Relaxed structures from a DFT study of interstitial C at the asymmetric 35.4° grain boundary (1 -4 1)/(-11 -4 5) (Σ27) in fcc Rh

They can include metastable forms and reference structures, such as a clean host or a free molecule. Learned potentials proposed many of the starting structures, and made any amorphous part.

The boundary with its guest (C2Rh222), relaxed in r2SCAN:
224
Lattice="8.0623 0 0.0025 2.6874 11.4019 0.0058 0.3248 0.9665 33.9416" pbc="T T T"
Rh 1.344 5.701 0
Rh 6.719 5.714 0.017
Rh 2.687 1.284 0.492
Rh 5.367 1.268 0.457
Rh 8.055 1.274 0.452
Rh 4.03 8.215 0.862
Rh 6.716 8.228 0.851
Rh 9.403 8.229 0.882
Rh 2.693 3.811 1.378
Rh 5.381 3.805 1.38
Rh 8.085 3.801 1.356
Rh 4.027 10.767 1.769
Rh 6.724 10.761 1.769
Rh 9.391 10.779 1.773
Rh 2.68 6.325 2.24
Rh 5.369 6.329 2.244
Rh 8.064 6.331 2.243
Rh 1.341 1.905 2.709
Rh 4.03 1.901 2.736
Rh 6.709 1.914 2.705
Rh 5.383 8.849 3.077
Rh 2.677 8.853 3.09
Rh 8.032 8.857 3.085
Rh 1.373 4.436 3.623
Rh 4.032 4.418 3.616
Rh 6.768 4.405 3.584
Rh 5.39 11.405 3.998
Rh 8.045 11.422 4.024
Rh 10.724 11.383 3.991
Rh 3.968 6.964 4.48
Rh 6.751 6.994 4.464
Rh 9.422 6.98 4.518
Rh 8.044 2.512 4.966
Rh 5.416 2.561 5.044
Rh 2.732 2.538 5.059
Rh 4.047 9.483 5.24
Rh 9.323 9.479 5.265
Rh 6.699 9.534 5.367
Rh 5.426 5.135 5.663
Rh 8.099 5.102 5.804
Rh 1.352 0.558 6.12
Rh 2.708 5.149 6.081
Rh 6.729 0.592 6.26
Rh 4.08 0.648 6.389
Rh 5.314 7.675 6.588
Rh 8.031 7.61 6.731
C 2.964 3.338 6.836
Rh 1.094 2.906 7.35
Rh 2.623 9.811 7.274
Rh 8.085 10.076 7.588
Rh 6.739 4.163 7.68
Rh 5.52 10.08 7.715
Rh 2.44 7.28 7.793
Rh 4.592 5.656 7.947
Rh 4.389 2.949 8.038
Rh 1.031 0.347 8.54
Rh 6.86 1.74 8.474
Rh 2.389 4.71 8.802
Rh 8.215 6.158 8.838
Rh 6.004 7.67 9.045
Rh 4.578 0.621 9.317
Rh 3.748 9.09 9.357
Rh 9.598 10.67 9.496
Rh 2.426 2.177 9.685
Rh 8.233 3.648 9.787
Rh 6.017 5.131 9.997
Rh 3.742 6.624 10.158
Rh 9.549 8.058 10.197
Rh 7.341 9.566 10.294
Rh 5.122 11.039 10.56
Rh 8.194 1.172 10.766
Rh 5.927 2.589 10.794
Rh 3.774 4.075 10.996
Rh 1.5 5.55 11.128
Rh 7.346 7.046 11.264
Rh 5.135 8.513 11.483
Rh 2.858 9.992 11.646
Rh 8.652 11.488 11.771
Rh 3.759 1.538 11.888
Rh 1.516 3.03 12.053
Rh 7.331 4.489 12.192
Rh 5.108 5.98 12.354
Rh 2.842 7.458 12.501
Rh 8.66 8.93 12.601
Rh 6.448 10.418 12.786
Rh 1.514 0.496 12.941
Rh 7.32 1.982 13.114
Rh 5.089 3.447 13.23
Rh 2.858 4.928 13.378
Rh 8.673 6.396 13.524
Rh 6.455 7.876 13.692
Rh 4.207 9.355 13.842
Rh 10.012 10.837 13.979
Rh 5.092 0.918 14.147
Rh 2.861 2.389 14.281
Rh 8.682 3.865 14.433
Rh 6.441 5.343 14.583
Rh 4.193 6.831 14.725
Rh 10.006 8.303 14.87
Rh 7.79 9.779 15.037
Rh 5.548 11.251 15.171
Rh 0.612 1.336 15.319
Rh 6.436 2.818 15.495
Rh 4.197 4.295 15.626
Rh 1.959 5.768 15.763
Rh 7.786 7.246 15.935
Rh 5.545 8.721 16.073
Rh 3.295 10.202 16.212
Rh 9.127 11.687 16.39
Rh 4.197 1.76 16.526
Rh 1.957 3.233 16.667
Rh 7.787 4.714 16.827
Rh 5.543 6.192 16.971
Rh 3.298 7.67 17.114
Rh 9.128 9.15 17.274
Rh 6.888 10.623 17.415
Rh 1.958 0.697 17.552
Rh 7.79 2.181 17.729
Rh 5.54 3.663 17.868
Rh 3.299 5.137 18.006
Rh 9.126 6.615 18.178
Rh 6.888 8.088 18.315
Rh 4.649 9.565 18.446
Rh 10.473 11.047 18.622
Rh 5.537 1.132 18.77
Rh 3.295 2.604 18.904
Rh 1.079 4.08 19.071
Rh 6.892 5.552 19.216
Rh 4.644 7.04 19.358
Rh 2.403 8.518 19.508
Rh 8.224 9.994 19.66
Rh 5.993 11.465 19.794
Rh 1.073 1.547 19.962
Rh 6.878 3.028 20.099
Rh 4.63 4.507 20.249
Rh 2.412 5.987 20.417
Rh 8.227 7.455 20.563
Rh 5.996 8.937 20.711
Rh 3.766 10.401 20.827
Rh 9.571 11.888 21
Rh 4.637 1.965 21.155
Rh 2.425 3.453 21.34
Rh 8.243 4.925 21.44
Rh 5.977 6.403 21.588
Rh 3.755 7.894 21.749
Rh 9.57 9.353 21.888
Rh 7.326 10.845 22.053
Rh 2.433 0.895 22.17
Rh 8.228 2.391 22.295
Rh 5.95 3.87 22.458
Rh 3.739 5.337 22.677
Rh 9.585 6.833 22.813
Rh 7.311 8.308 22.945
Rh 5.158 9.794 23.147
Rh 2.891 11.211 23.175
Rh 5.963 1.344 23.381
Rh 3.745 2.818 23.647
Rh 1.537 4.325 23.744
Rh 7.343 5.759 23.783
Rh 5.068 7.252 23.944
Rh 2.852 8.736 24.154
Rh 8.659 10.206 24.256
Rh 1.487 1.713 24.445
Rh 7.337 3.293 24.584
Rh 6.508 11.762 24.625
Rh 5.081 4.713 24.897
Rh 2.87 6.225 25.103
Rh 8.696 7.673 25.139
Rh 10.054 12.036 25.401
Rh 4.225 10.643 25.467
Rh 6.697 9.434 25.903
Rh 6.493 6.727 25.994
Rh 8.645 5.103 26.148
Rh 5.565 2.303 26.226
Rh 4.346 8.22 26.261
Rh 3 2.307 26.353
Rh 9.992 9.477 26.591
Rh 8.462 2.572 26.667
C 8.111 9.031 27.114
Rh 3.054 4.774 27.21
Rh 5.771 4.708 27.353
Rh 7.005 11.735 27.552
Rh 4.356 11.791 27.681
Rh 9.733 11.826 27.821
Rh 8.377 7.234 27.86
Rh 2.986 7.281 28.138
Rh 5.66 7.248 28.278
Rh 4.387 2.849 28.574
Rh 1.762 2.904 28.676
Rh 7.038 2.9 28.701
Rh 5.669 9.822 28.897
Rh 8.353 9.845 28.882
Rh 3.041 9.871 28.975
Rh 1.663 5.404 29.423
Rh 4.334 5.39 29.477
Rh 7.117 5.419 29.461
Rh 0.361 1 29.95
Rh 3.04 0.961 29.917
Rh 5.695 0.978 29.943
Rh 9.713 7.947 30.318
Rh 7.053 7.965 30.325
Rh 4.317 7.978 30.357
Rh 3.053 3.526 30.856
Rh 5.703 3.534 30.864
Rh 8.408 3.53 30.851
Rh 4.376 10.469 31.236
Rh 7.055 10.482 31.205
Rh 9.744 10.478 31.232
Rh 3.021 6.052 31.698
Rh 5.716 6.054 31.697
Rh 8.405 6.058 31.701
Rh 1.694 1.604 32.168
Rh 4.361 1.622 32.172
Rh 7.058 1.616 32.172
Rh 3.001 8.583 32.585
Rh 5.704 8.578 32.561
Rh 8.392 8.573 32.563
Rh 1.682 4.154 33.059
Rh 4.369 4.155 33.09
Rh 7.055 4.168 33.079
Rh 8.398 11.099 33.449
Rh 3.031 11.109 33.489
Rh 5.718 11.115 33.484
Rh 4.366 6.669 33.924
